Relaxed point defects in Ag2HgGeSe3S (Cm)

Each is one defect in a periodic cell, named by the atoms that it adds and removes. Nearby atoms may have rearranged, and its site needn't be the most stable one. Unless it was free, the lattice is the bulk crystal's, which may come from another functional.

One interstitial P atom (Ag12Ge6Hg6PS6Se18, charge +1), loosely relaxed in r2SCAN+rVV10:
49
Lattice="4.0566 -8.2176 -5.9026 4.1651 -8.2176 5.9157 -8.2217 -8.2176 -0.0131" pbc="T T T"
P 3.494 -7.99 -4.768
S -0.135 -12.402 -4.228
S -3.321 -17.423 -4.114
Ge 1.816 -8.2 -3.155
Ge -1.976 -12.285 -2.997
Hg 2.303 -12.264 -3.05
Hg -2.041 -8.088 -2.757
Hg -1.245 -16.308 -2.562
Se 2.043 -18.342 -1.686
Se 2.042 -14.541 -1.654
Se 1.953 -10.052 -1.662
Se 1.866 -6.301 -1.721
Se 5.987 -14.084 -1.585
Se -6.343 -10.042 -1.624
Se -2.315 -14.134 -1.521
Se -2.197 -10.451 -1.505
Se -1.968 -18.69 -1.436
Se -2.223 -5.808 -1.448
Ag -0.145 -14.718 -0.212
Ag -0.08 -22.483 -0.136
Ag 3.976 -10.492 -0.116
Ag -0.175 -6.527 -0.072
Ag -4.387 -10.435 -0.003
Ag -0.112 -10.217 0.006
Ag -0.365 -2 -0.025
Ag 3.907 -18.801 0.056
Ag 0.117 -18.167 0.061
Ag -4.518 -14.278 0.063
Ag 3.919 -14.221 0.118
Ag -4.41 -6.065 0.096
Se -3.774 -16.481 1.276
Se 0.406 -12.461 1.26
Se -3.621 -8.257 1.334
Se 0.344 -4.235 1.264
Se 0.35 -20.443 1.377
Se 4.059 -16.5 1.378
S -4.225 -12.333 1.559
S 4.02 -12.264 1.6
S 0.064 -8.303 1.57
S -0.082 -16.34 1.658
Hg -1.78 -12.285 2.696
Ge -1.969 -16.398 2.833
Ge -6.041 -12.237 2.842
Ge -1.761 -8.213 2.822
Hg -1.822 -20.442 2.856
Ge 2.184 -12.282 2.853
Hg 2.399 -8.022 2.891
Se -2.073 -14.481 4.222
Se 1.901 -10.345 4.247

One interstitial P atom (Ag12Ge6Hg6PS6Se18, charge -2, atomic moments summing to 0.7 μB), loosely relaxed in r2SCAN+rVV10:
49
Lattice="4.0566 -8.2176 -5.9026 4.1651 -8.2176 5.9157 -8.2217 -8.2176 -0.0131" pbc="T T T"
S -0.233 -12.04 -4.394
S -4.142 -16.4 -4.129
Hg -1.54 -16.209 -3.277
Hg 2.274 -12.124 -3.177
Ge -2.052 -12.297 -3.096
Hg -1.551 -8.469 -3.01
Ge -1.967 -20.32 -2.947
Ge 2.284 -8.239 -2.751
Se 1.573 -14.394 -1.959
Se 1.525 -18.322 -1.75
Se -2.275 -18.283 -1.74
Se -6.371 -10.241 -1.726
Se -2.295 -6.288 -1.699
Se -2.155 -14.181 -1.645
Se -2.333 -10.528 -1.571
P 4.256 -16.394 -1.449
Se 2.222 -10.172 -1.368
Se 2.121 -6.3 -1.391
Se 6.112 -13.556 -1.139
Ag 3.726 -18.583 -0.359
Ag 3.625 -14.249 -0.371
Ag -0.128 -10.325 -0.278
Ag -0.233 -6.187 -0.18
Ag -0.133 -23.091 -0.091
Ag -0.17 -14.646 0.042
Ag -0.48 -18.387 0.108
Ag -4.542 -10.307 0.064
Ag -0.087 -1.693 0.08
Ag -4.051 -14.154 0.207
Ag -4.258 -5.853 0.157
Ag 4.294 -10.502 0.345
S -0.105 -8.289 1.128
Se -3.556 -8.171 1.149
Se 0.326 -20.656 1.227
Se 0.424 -4.088 1.33
Se 0.347 -12.382 1.366
Se 4.777 -16.486 1.524
Se -3.905 -16.401 1.534
S 3.979 -12.644 1.54
S -0.118 -16.501 1.659
S -4.202 -12.199 1.663
Hg -1.854 -20.785 2.694
Ge -1.93 -16.475 2.926
Ge 2.197 -12.57 2.922
Ge -1.506 -8.205 2.862
Hg -1.705 -12.269 2.968
Hg 2.247 -8.142 3.122
Se -2.06 -14.585 4.345
Se 2.115 -10.942 4.568

One interstitial P atom (Ag12Ge6Hg6PS6Se18, atomic moments summing to 0.6 μB), loosely relaxed in r2SCAN+rVV10:
49
Lattice="4.0566 -8.2176 -5.9026 4.1651 -8.2176 5.9157 -8.2217 -8.2176 -0.0131" pbc="T T T"
P 3.47 -8.092 -4.878
S -0.15 -12.402 -4.199
S -3.218 -17.339 -4.104
Ge 1.864 -8.182 -3.21
Ge -1.989 -12.248 -2.957
Hg 2.29 -12.2 -3.029
Hg -2.052 -8.058 -2.694
Hg -1.38 -16.246 -2.608
Se 2.095 -18.341 -1.704
Se 2.08 -14.54 -1.663
Se 1.872 -6.287 -1.743
Se 6.04 -14.137 -1.568
Se -6.342 -10.027 -1.615
Se 1.944 -9.998 -1.64
Se -2.214 -10.416 -1.466
Se -1.899 -18.74 -1.396
Se -2.311 -14.066 -1.447
Se -2.247 -5.778 -1.427
Ag -0.106 -14.79 -0.273
Ag 4.007 -10.537 -0.182
Ag -0.06 -22.443 -0.053
Ag -0.155 -6.523 -0.121
Ag -0.363 -2.16 -0.077
Ag 0.213 -18.078 0.043
Ag -0.112 -10.258 0.031
Ag 3.979 -18.809 0.062
Ag -4.557 -14.322 0.091
Ag 3.981 -14.251 0.114
Ag -4.414 -10.395 0.054
Ag -4.461 -6.064 0.108
Se 0.376 -12.522 1.221
Se -3.772 -16.521 1.264
Se 0.33 -4.289 1.325
Se 0.371 -20.373 1.391
Se 4.028 -16.512 1.422
Se -3.629 -8.235 1.357
S 0.055 -8.295 1.534
S -4.266 -12.349 1.555
S 4 -12.277 1.585
S -0.085 -16.309 1.689
Hg -1.825 -12.284 2.638
Hg -1.835 -20.424 2.846
Ge -1.986 -16.387 2.84
Ge 2.144 -12.295 2.819
Ge -1.756 -8.203 2.809
Ge -6.062 -12.255 2.888
Hg 2.377 -8.046 2.865
Se -2.107 -14.461 4.218
Se 1.882 -10.367 4.183

One interstitial O atom (Ag12Ge6Hg6OS6Se18, charge -2), loosely relaxed in r2SCAN+rVV10:
49
Lattice="4.0566 -8.2176 -5.9026 4.1651 -8.2176 5.9157 -8.2217 -8.2176 -0.0131" pbc="T T T"
S -0.142 -12.348 -4.343
S 3.994 -8.07 -4.279
Hg -6.047 -12.47 -3.068
Hg 2.267 -12.294 -3.089
Ge 2.128 -8.228 -3.067
Hg -1.879 -16.545 -2.957
Ge -1.945 -12.342 -3.037
Hg -1.769 -8.118 -2.765
Se -2.284 -18.773 -1.589
Se 1.938 -18.336 -1.612
Se 1.853 -14.537 -1.631
Se 6.114 -14.295 -1.642
Se -2.147 -14.236 -1.604
Se -6.248 -10.158 -1.639
Se 2.058 -10.098 -1.641
Se -1.891 -10.497 -1.531
Se 1.916 -6.427 -1.509
Ag -4.138 -10.532 -0.202
Ag -0.244 -18.226 -0.129
Ag 3.934 -14.29 -0.127
Ag -4.272 -14.012 -0.066
Ag -0.442 -6.403 -0.109
Ag -0.128 -22.635 -0.022
Ag 3.896 -18.635 0.011
Ag -0.19 -14.83 0.037
Ag -3.924 -6.041 0.002
Ag 4.043 -10.228 0.192
Ag 0.086 -10.065 0.231
Ag 0.077 -1.812 0.179
Se 0.196 -12.515 1.292
Se -3.858 -8.311 1.337
Se 0.377 -4.196 1.273
Se 0.34 -20.456 1.389
Se 4.437 -16.441 1.364
Se -3.619 -16.21 1.384
S 4.135 -12.464 1.512
S -4.148 -12.245 1.633
O 2.173 -10.169 1.572
S 0.032 -16.607 1.712
S -0.177 -8.067 1.667
Ge 2.205 -11.716 2.493
Ge -6.032 -12.39 2.813
Ge -2.012 -8.213 2.848
Ge -1.844 -16.449 2.891
Hg -1.783 -12.468 2.973
Hg 2.353 -8.407 3.034
Se 2.006 -13.99 4.078
Se -1.954 -14.656 4.469
Se 2.133 -10.581 4.639

One interstitial O atom (Ag12Ge6Hg6OS6Se18), loosely relaxed in r2SCAN+rVV10:
49
Lattice="4.0566 -8.2176 -5.9026 4.1651 -8.2176 5.9157 -8.2217 -8.2176 -0.0131" pbc="T T T"
S 4.065 -8.248 -4.247
S 0.031 -12.594 -4.135
Ge -1.888 -12.351 -3.056
Ge 2.184 -8.191 -3.062
Hg -1.7 -16.326 -2.985
Hg 2.474 -12.189 -2.904
Se -2.09 -10.42 -1.686
Se 2.061 -6.245 -1.712
Se -2.215 -5.942 -1.662
Se -2.131 -18.619 -1.612
Se 1.942 -14.456 -1.582
Se -2.213 -14.177 -1.563
Se 5.989 -14.159 -1.587
Se -6.205 -10.164 -1.637
Se 1.891 -10.001 -1.547
Se 1.954 -18.6 -1.178
Ag -0.085 -5.942 -0.255
Ag -0.174 -1.709 -0.159
Ag -0.272 -22.967 -0.072
Ag -4.179 -10.684 -0.112
Ag 3.936 -10.564 -0.086
Ag -0.208 -14.463 0.034
Ag -4.322 -14.285 0.108
Ag 3.896 -14.219 0.097
Ag -0.238 -9.953 0.114
Ag -4.227 -6.186 0.074
Ag 4.069 -18.94 0.244
Ag -0.363 -18.357 0.23
Se 0.52 -20.655 1.195
Se -3.759 -16.542 1.339
Se 4.539 -16.51 1.273
S 0.037 -7.834 1.335
Se 0.42 -3.915 1.333
Se 0.231 -12.225 1.38
Se -3.65 -8.426 1.376
S -0.066 -16.372 1.612
S 4.016 -12.315 1.645
S -4.106 -12.38 1.662
Hg -1.636 -20.484 2.7
Ge -1.721 -7.912 2.696
Hg 2.408 -16.353 2.809
Ge 2.136 -12.248 2.847
Hg 2.247 -8.159 2.815
Ge -1.909 -16.471 2.864
Ge -5.974 -12.29 2.865
Hg -1.765 -12.424 3.107
O -1.086 -9.337 3.58
Se 1.927 -10.387 4.304
Se -2.102 -14.707 4.41

One interstitial O atom (Ag12Ge6Hg6OS6Se18, charge -1, atomic moments summing to 0.8 μB), loosely relaxed in r2SCAN+rVV10:
49
Lattice="4.0566 -8.2176 -5.9026 4.1651 -8.2176 5.9157 -8.2217 -8.2176 -0.0131" pbc="T T T"
S -0.139 -12.416 -4.353
S 3.987 -8.133 -4.367
Hg 2.241 -12.235 -3.131
Ge 2.15 -8.165 -3.104
Hg -1.924 -16.335 -3.022
Ge -1.914 -12.267 -3.015
Hg -5.932 -12.331 -2.944
Hg -1.739 -7.941 -2.795
Se 2.05 -10.038 -1.684
Se -2.102 -5.676 -1.664
Se -2.256 -18.633 -1.598
Se 1.885 -14.498 -1.649
Se 6.112 -14.224 -1.649
Se -1.872 -10.377 -1.554
Se 1.988 -18.246 -1.503
Se -2.172 -14.131 -1.547
Se -6.255 -10.087 -1.54
Se 2.026 -6.378 -1.528
Ag -4.091 -10.534 -0.199
Ag -0.229 -18.201 -0.078
Ag 3.946 -14.222 -0.145
Ag -0.262 -6.528 -0.133
Ag -0.193 -22.589 0.042
Ag -0.175 -14.921 -0.044
Ag -4.058 -6.137 -0.039
Ag 4.005 -18.673 0.08
Ag -4.246 -14.119 0.128
Ag 4.015 -10.539 0.09
Ag 0.086 -10.356 0.211
Ag -0.102 -1.949 0.152
Se -3.637 -16.395 1.328
Se 4.437 -16.4 1.349
O 2.159 -10.476 1.263
Se 0.365 -4.246 1.288
Se 0.374 -20.42 1.41
Se 0.11 -12.67 1.429
Se -3.828 -8.336 1.381
S 4.191 -12.537 1.635
S -0.137 -8.236 1.612
S -4.197 -12.209 1.668
S 0.016 -16.567 1.768
Ge 2.181 -11.851 2.482
Hg 2.36 -8.321 2.838
Ge -1.877 -16.425 2.921
Ge -6.078 -12.306 2.859
Ge -1.958 -8.195 2.865
Hg -1.894 -12.322 3.07
Se -2.067 -14.612 4.443
Se 2.063 -10.409 4.424

One interstitial F atom (Ag12FGe6Hg6S6Se18, charge -1), loosely relaxed in r2SCAN+rVV10:
49
Lattice="4.0566 -8.2176 -5.9026 4.1651 -8.2176 5.9157 -8.2217 -8.2176 -0.0131" pbc="T T T"
S -0.122 -12.395 -4.272
S 3.999 -8.232 -4.287
Hg -1.802 -16.19 -3.078
Ge -1.967 -12.234 -3.034
Hg 2.302 -12.158 -3.016
Ge 2.152 -8.204 -3.034
Hg -1.766 -7.874 -2.913
Se -2.091 -18.539 -1.733
Se 1.893 -14.502 -1.672
Se 1.944 -18.243 -1.558
Se -2.057 -10.315 -1.65
Se 1.979 -6.327 -1.582
Se -2.119 -5.676 -1.642
Se -2.211 -14.092 -1.548
Se 6.076 -14.084 -1.508
Se -6.25 -10.058 -1.541
Se 2.055 -10.024 -1.523
Ag -0.199 -14.857 -0.095
Ag -4.161 -10.566 -0.099
Ag -0.252 -6.56 -0.135
Ag -0.126 -22.82 -0.001
Ag 3.928 -18.793 -0.002
Ag -0.205 -18.33 0.02
Ag 3.86 -14.379 -0.038
Ag 4.242 -10.625 -0.024
Ag -4.129 -6.031 -0.042
Ag -4.321 -14.338 0.115
Ag -0.136 -10.245 0.111
Ag -0.071 -2.03 0.175
Se 0.216 -12.569 1.316
Se -3.749 -8.286 1.293
Se 0.37 -4.297 1.337
Se 0.336 -20.56 1.36
Se -3.709 -16.508 1.394
Se 4.464 -16.533 1.371
F 2.196 -10.34 1.504
S 4.099 -12.533 1.595
S -4.165 -12.357 1.598
S -0.058 -8.239 1.635
S -0.02 -16.519 1.694
Ge 2.187 -11.892 2.587
Ge -6.016 -12.279 2.839
Ge -1.915 -8.181 2.829
Hg -1.845 -20.47 2.88
Ge -1.883 -16.408 2.899
Hg -1.806 -12.25 2.944
Hg 2.408 -8.158 3.076
Se -2.058 -14.544 4.359
Se 2.075 -10.385 4.464

One interstitial F atom (Ag12FGe6Hg6S6Se18, charge +1), loosely relaxed in r2SCAN+rVV10:
49
Lattice="4.0566 -8.2176 -5.9026 4.1651 -8.2176 5.9157 -8.2217 -8.2176 -0.0131" pbc="T T T"
S -3.288 -15.795 -5.641
S -0.169 -12.297 -4.269
F 3.359 -8.481 -3.594
Hg -1.87 -16.44 -3.52
Ge -2.025 -12.376 -3.037
Hg 2.16 -12.374 -2.966
Ge 1.797 -8.4 -2.739
Se -6.124 -10.545 -1.856
Se -2.33 -18.458 -1.784
Se -2.249 -14.372 -1.79
Se -2.015 -6.129 -1.651
Se 6.109 -14.126 -1.614
Se 1.989 -14.6 -1.515
Se -2.01 -10.575 -1.494
Se 1.865 -6.416 -1.475
Se 2.013 -18.282 -1.436
Se 1.847 -10.269 -1.335
Ag 0.175 -21.641 -0.669
Ag -0.328 -17.991 -0.283
Ag 0.142 -1.696 -0.256
Ag -0.252 -14.466 -0.154
Ag -4.223 -14.091 -0.104
Ag -4.238 -10.623 -0.107
Ag 4.06 -14.181 0.011
Ag 4.067 -18.625 0.076
Ag 4.014 -10.216 0.108
Ag -0.224 -6.148 0.234
Ag -3.73 -5.993 0.253
Ag -0.161 -10.247 0.391
Se -3.525 -8.398 1.253
Se 0.185 -3.838 1.321
Se 0.287 -20.155 1.392
Se 4.368 -16.416 1.446
Se -3.744 -16.279 1.462
S -0.14 -16.351 1.573
Se 0.081 -12.509 1.621
S -4.307 -12.36 1.648
S 3.883 -12.262 1.552
S -0.014 -8.152 1.687
Hg 6.311 -12.88 2.517
Hg 2.083 -16.687 2.833
Ge -1.898 -16.767 2.875
Ge 2.121 -12.395 2.943
Ge -1.867 -8.254 2.935
Hg 2.303 -8.323 2.94
Ge 2.005 -4.024 2.857
Hg -2.133 -12.328 3.086
Se 2.074 -10.519 4.417
Se -1.729 -15.047 4.645

One interstitial F atom (Ag12FGe6Hg6S6Se18, atomic moments summing to 0.8 μB), relaxed in r2SCAN+rVV10:
49
Lattice="4.0566 -8.2176 -5.9026 4.1651 -8.2176 5.9157 -8.2217 -8.2176 -0.0131" pbc="T T T"
S -0.16 -12.366 -4.32
S 3.92 -8.144 -4.311
Ge 2.075 -8.251 -3.072
Hg -1.893 -16.517 -3.019
Hg 2.23 -12.473 -3.024
Ge -1.992 -12.335 -3.046
Hg -1.946 -8.187 -2.99
Hg -5.877 -12.339 -2.772
Se 1.978 -18.429 -1.686
Se 1.963 -10.161 -1.661
Se -2.185 -18.685 -1.562
Se -2.209 -14.225 -1.62
Se -2.12 -10.458 -1.578
Se 1.869 -6.428 -1.555
Se -2.338 -5.946 -1.576
Se 1.87 -14.627 -1.519
Se 6.027 -14.133 -1.482
Se -6.253 -10.097 -1.416
Ag 0.011 -18.191 -0.058
Ag -0.32 -6.41 -0.068
Ag -0.076 -22.642 0.027
Ag -4.318 -14.055 -0.036
Ag -0.079 -9.856 -0.044
Ag -4.57 -5.979 -0.027
Ag 3.891 -18.65 0.062
Ag -0.283 -14.34 0.083
Ag 3.881 -14.114 0.055
Ag -4.159 -10.486 0.09
Ag 3.873 -10.441 0.098
Ag -0.184 -1.891 0.124
Se 4.363 -16.41 1.346
Se -4.014 -16.336 1.299
Se 0.301 -12.139 1.337
Se -3.808 -8.184 1.319
Se 0.295 -4.179 1.319
Se 0.315 -20.466 1.401
F -2.005 -18.443 1.54
S -0.066 -16.299 1.559
S -4.215 -12.33 1.688
S 4.002 -12.318 1.719
S -0.105 -8.126 1.683
Ge -2.002 -16.876 2.573
Ge -6.103 -12.314 2.867
Ge 2.129 -12.3 2.882
Ge -1.98 -8.254 2.879
Hg -1.72 -12.624 2.968
Hg 2.262 -8.178 3.071
Se -2.216 -14.819 4.194
Se 1.986 -10.453 4.394

One interstitial N atom (Ag12Ge6Hg6NS6Se18, charge -3), loosely relaxed in r2SCAN+rVV10:
49
Lattice="4.0566 -8.2176 -5.9026 4.1651 -8.2176 5.9157 -8.2217 -8.2176 -0.0131" pbc="T T T"
Hg 2.273 -12.323 -4.457
S -4.145 -16.441 -4.302
S -0.459 -12.473 -4.203
Ge 2.19 -8.303 -3.073
Ge -2.286 -12.443 -2.982
Hg -1.884 -16.432 -2.875
Ge 2.029 -16.418 -2.941
Hg 1.939 -4.257 -2.803
Se 2.23 -14.27 -2.017
Se 1.917 -10.361 -1.982
Se -1.953 -6.113 -1.763
Se -2.322 -18.761 -1.668
Se -2.202 -10.492 -1.605
Se -6.397 -10.112 -1.568
Se 6.06 -14.118 -1.465
Se 1.954 -6.558 -1.488
Se -2.12 -14.244 -1.394
Se 1.766 -18.184 -1.342
Ag 0.31 -14.031 -0.356
Ag 0.037 -9.974 -0.266
Ag 0.009 -22.863 -0.14
Ag 3.639 -10.38 -0.081
Ag -4.306 -10.616 -0.028
Ag -3.87 -6.007 0.001
Ag 3.672 -14.189 0.113
Ag -4.232 -14.096 0.146
Ag 3.764 -18.744 0.216
Ag -0.56 -18.458 0.209
Ag -0.257 -6.333 0.204
Ag -0.152 -2.042 0.233
Se 1.237 -4.272 0.892
Se 4.685 -16.402 1.153
N -1.055 -16.607 1.353
Se -3.847 -8.297 1.415
Se 3.952 -8.229 1.436
Se -0.019 -20.668 1.465
Se 0.325 -12.069 1.503
S 0.263 -15.633 1.571
S 3.934 -12.218 1.602
S -0.229 -8.366 1.628
S -3.766 -12.265 1.813
Hg 2.272 -16.865 2.326
Ge -2.268 -16.534 2.723
Ge -5.756 -12.389 2.845
Ge 2.169 -12.301 2.978
Hg 1.932 -8.229 3.17
Hg -1.63 -12.314 3.287
Se -1.864 -14.745 4.353
Se 1.938 -10.492 4.521

One interstitial N atom (Ag12Ge6Hg6NS6Se18, charge -1), loosely relaxed in r2SCAN+rVV10:
49
Lattice="4.0566 -8.2176 -5.9026 4.1651 -8.2176 5.9157 -8.2217 -8.2176 -0.0131" pbc="T T T"
S 4.144 -8.381 -4.897
S -0.055 -12.362 -4.245
Hg -1.912 -16.181 -3.804
N 3.235 -9.165 -3.789
Hg 2.43 -11.768 -3.065
Ge -1.923 -12.265 -3.026
Ge 1.899 -8.37 -2.848
Se -2.265 -18.436 -1.829
Se -2.232 -14.239 -1.761
Se -5.923 -10.207 -1.81
Se 2.013 -14.379 -1.732
Se -2.146 -10.411 -1.56
Se 2.11 -6.318 -1.616
Se 2.085 -18.228 -1.492
Se 6.082 -14.107 -1.481
Se -2.138 -5.882 -1.435
Se 1.633 -10.1 -1.239
Ag 0.186 -2.329 -0.407
Ag -0.274 -18.046 -0.295
Ag -0.156 -14.672 -0.321
Ag 3.969 -10.597 -0.166
Ag -0.016 -6.508 -0.09
Ag 3.855 -14.191 0.028
Ag -4.426 -5.943 -0.018
Ag -4.159 -14.245 0.113
Ag 4.127 -18.624 0.153
Ag -4.21 -10.456 0.155
Ag -0.296 -22.47 0.345
Ag -0.484 -10.319 0.447
Se 0.494 -20.232 1.229
Se -3.46 -8.175 1.233
Se -3.755 -16.563 1.311
Se 0.37 -4.253 1.347
Se 0.316 -12.567 1.446
S -0.093 -16.352 1.514
Se 4.245 -16.37 1.502
S 4.021 -12.309 1.643
S -4.174 -12.355 1.706
S 0.052 -8.232 1.676
Hg -1.724 -20.71 2.602
Ge -1.906 -16.443 2.818
Ge 2.185 -12.295 2.929
Ge -6.054 -12.244 2.906
Ge -1.804 -8.132 2.928
Hg 2.405 -8.057 2.94
Hg 2.068 -16.309 2.986
Hg -1.786 -12.291 3.074
Se -2.236 -14.633 4.331
Se 2.065 -10.379 4.325

One interstitial N atom (Ag12Ge6Hg6NS6Se18, charge +1), loosely relaxed in r2SCAN+rVV10:
49
Lattice="4.0566 -8.2176 -5.9026 4.1651 -8.2176 5.9157 -8.2217 -8.2176 -0.0131" pbc="T T T"
S -0.152 -12.368 -4.333
N 3.455 -8.04 -4.141
S 4.488 -9.237 -3.948
Hg -1.478 -16.166 -3.301
Ge -2.001 -12.265 -3.096
Ge 1.874 -8.155 -3.084
Hg 2.179 -12.261 -3.015
Hg -1.999 -8.128 -2.942
Se -2.327 -14.225 -1.754
Se -1.999 -18.522 -1.676
Se 1.908 -6.245 -1.684
Se 1.977 -18.283 -1.627
Se 1.918 -14.541 -1.622
Se -2.103 -10.443 -1.592
Se -6.082 -10.027 -1.59
Se 1.979 -10.028 -1.612
Se -2.213 -5.871 -1.544
Se 6.109 -14.103 -1.45
Ag -0.308 -14.545 -0.183
Ag 4.088 -10.51 -0.157
Ag -0.182 -6.525 -0.108
Ag -4.445 -5.957 -0.088
Ag 0.007 -2.261 -0.144
Ag 3.971 -18.723 -0.038
Ag -4.389 -14.342 0.037
Ag 3.885 -14.155 -0.008
Ag -0.089 -10.068 0.039
Ag -0.064 -18.172 0.065
Ag -4.137 -10.497 0.096
Ag -0.253 -22.855 0.337
Se -3.443 -8.181 1.125
Se 0.327 -20.473 1.266
Se -3.779 -16.533 1.337
Se 4.234 -16.435 1.308
Se 0.31 -12.345 1.328
Se 0.334 -4.311 1.418
S -0.118 -16.262 1.608
S -4.195 -12.418 1.594
S 4.008 -12.274 1.581
S 0.094 -8.196 1.652
Hg -1.844 -20.42 2.799
Ge 2.168 -12.269 2.841
Ge -1.784 -8.186 2.847
Ge -1.957 -16.366 2.862
Hg -1.797 -12.353 2.917
Ge -5.988 -12.289 2.909
Hg 2.414 -8.054 2.998
Se 2.053 -10.391 4.318
Se -2.32 -14.555 4.358

One interstitial N atom (Ag12Ge6Hg6NS6Se18, charge -2, atomic moments summing to 0.8 μB), loosely relaxed in r2SCAN+rVV10:
49
Lattice="4.0566 -8.2176 -5.9026 4.1651 -8.2176 5.9157 -8.2217 -8.2176 -0.0131" pbc="T T T"
S -0.206 -12.316 -4.422
S -4.247 -16.213 -4.312
Hg 2.141 -12.263 -3.186
Hg -6.048 -12.504 -3.086
Ge 2.106 -8.206 -3.096
Ge -1.954 -12.335 -3.04
Hg -2.029 -16.568 -2.872
Hg -1.763 -8.132 -2.705
Se 1.823 -14.525 -1.696
Se 6.099 -14.407 -1.727
Se -6.218 -10.17 -1.68
Se 2.081 -10.08 -1.687
Se 1.924 -18.313 -1.649
Se -2.165 -14.204 -1.572
Se -2.301 -18.847 -1.509
Se -1.827 -10.506 -1.499
Se 1.91 -6.426 -1.504
Ag -0.23 -18.112 -0.168
Ag 3.907 -14.267 -0.209
Ag -4.097 -10.515 -0.23
Ag -0.416 -6.266 -0.094
Ag -0.206 -22.515 -0.019
Ag 3.896 -18.535 -0.029
Ag -0.166 -14.866 0.011
Ag -4.298 -14.007 -0.02
Ag -4.012 -6.074 -0.014
Ag 0.127 -1.683 0.11
Ag 3.994 -10.351 0.262
Ag 0.194 -10.203 0.296
Se -3.5 -16.259 1.218
Se 0.327 -4.09 1.264
Se 0.327 -20.384 1.391
Se 4.395 -16.381 1.372
Se 0.165 -12.562 1.367
Se -4.02 -8.316 1.368
N 2.151 -10.188 1.504
S -0.335 -8.099 1.529
S 4.096 -12.54 1.555
S -4.201 -12.22 1.65
S 0.102 -16.588 1.737
Ge 2.176 -11.738 2.589
Ge -1.829 -16.464 2.836
Hg 2.239 -8.428 2.821
Ge -2.117 -8.211 2.783
Ge 2.126 -4.208 2.818
Hg -1.865 -12.486 3.002
Se 1.968 -14.002 4.113
Se -2.041 -14.705 4.443
Se 2.146 -10.623 4.725

One interstitial N atom (Ag12Ge6Hg6NS6Se18, atomic moments summing to 0.7 μB), loosely relaxed in r2SCAN+rVV10:
49
Lattice="4.0566 -8.2176 -5.9026 4.1651 -8.2176 5.9157 -8.2217 -8.2176 -0.0131" pbc="T T T"
S -0.115 -12.325 -4.273
N 3.319 -7.907 -4.195
S 4.389 -9.107 -3.989
Hg -1.617 -16.251 -3.518
Ge 1.812 -8.086 -3.097
Ge -1.975 -12.293 -3.042
Hg 2.299 -12.176 -3.043
Hg -2.065 -8.173 -2.853
Se -2.239 -14.274 -1.758
Se -1.94 -18.607 -1.664
Se 1.947 -14.502 -1.663
Se 1.978 -18.275 -1.613
Se -6.053 -10.059 -1.617
Se 1.994 -9.972 -1.618
Se 1.857 -6.212 -1.648
Se 6.059 -14.19 -1.484
Se -2.159 -10.483 -1.526
Se -2.226 -5.868 -1.516
Ag -0.235 -14.547 -0.172
Ag 4.134 -10.539 -0.204
Ag 0.045 -2.275 -0.166
Ag -0.217 -6.575 -0.077
Ag 3.982 -18.713 -0.013
Ag -4.328 -14.354 -0.043
Ag 3.865 -14.141 0.023
Ag -0.08 -10.117 -0.013
Ag -4.452 -5.885 -0.044
Ag -0.058 -18.155 0.089
Ag -4.205 -10.454 0.21
Ag -0.293 -22.758 0.261
Se -3.412 -8.13 1.124
Se 0.401 -20.461 1.28
Se -3.76 -16.542 1.321
Se 4.129 -16.42 1.355
Se 0.324 -12.358 1.353
Se 0.401 -4.355 1.401
S -0.115 -16.254 1.627
S -4.185 -12.471 1.592
S 4.01 -12.251 1.598
S 0.088 -8.278 1.647
Hg -1.787 -20.457 2.769
Ge -1.957 -16.377 2.874
Ge -5.98 -12.342 2.926
Hg -1.816 -12.34 2.906
Ge 2.176 -12.267 2.871
Ge -1.777 -8.184 2.86
Hg 2.412 -8.11 2.947
Se 2.06 -10.397 4.346
Se -2.299 -14.559 4.373

One interstitial Ni atom (Ag12Ge6Hg6NiS6Se18, charge +2, atomic moments summing to 1.8 μB), loosely relaxed in r2SCAN+rVV10:
49
Lattice="4.0566 -8.2176 -5.9026 4.1651 -8.2176 5.9157 -8.2217 -8.2176 -0.0131" pbc="T T T"
S -0.109 -12.344 -4.254
S 3.955 -8.196 -4.251
Ge -1.958 -12.294 -3.002
Hg 2.289 -12.187 -2.954
Ge 2.118 -8.191 -2.996
Hg -1.957 -16.313 -2.935
Hg -1.775 -8.233 -2.903
Se 2.149 -18.231 -1.712
Se 1.792 -14.474 -1.643
Se -6.289 -10.117 -1.648
Se 1.973 -6.291 -1.595
Se -2.036 -18.608 -1.537
Se -2.246 -14.129 -1.513
Se 6.042 -14.102 -1.495
Se -2.124 -10.447 -1.505
Se 1.953 -10.025 -1.492
Se -2.088 -6.003 -1.492
Ag 3.809 -14.333 -0.071
Ag -4.317 -5.861 -0.081
Ag 0.036 -18.293 -0.004
Ag -0.249 -14.647 0.028
Ag 4.011 -10.617 -0.035
Ag -4.319 -10.499 -0.045
Ag -0.147 -22.783 0.051
Ag 4.156 -18.705 0.081
Ag -4.363 -14.261 0.134
Ag -0.136 -10.076 0.144
Ag -0.008 -6.359 0.091
Ag -0.027 -1.861 0.118
Se -3.64 -16.549 1.236
Se -4.037 -8.184 1.228
Se 0.41 -20.531 1.324
Se 0.389 -12.385 1.319
Se 4.447 -16.442 1.371
Se 0.353 -4.116 1.4
S 4.073 -12.472 1.564
S -4.181 -12.31 1.609
S 0.029 -16.449 1.656
S -0.256 -8.197 1.74
Hg -1.743 -20.526 2.82
Ge -1.843 -16.448 2.842
Ge 2.245 -12.48 2.82
Hg -1.791 -12.385 2.81
Ge -2.257 -8.082 2.764
Ge -5.995 -12.241 2.894
Hg 2.722 -7.916 2.977
Ni 0.398 -9.379 3.482
Se -2.143 -14.567 4.271
Se 2.209 -10.534 4.279
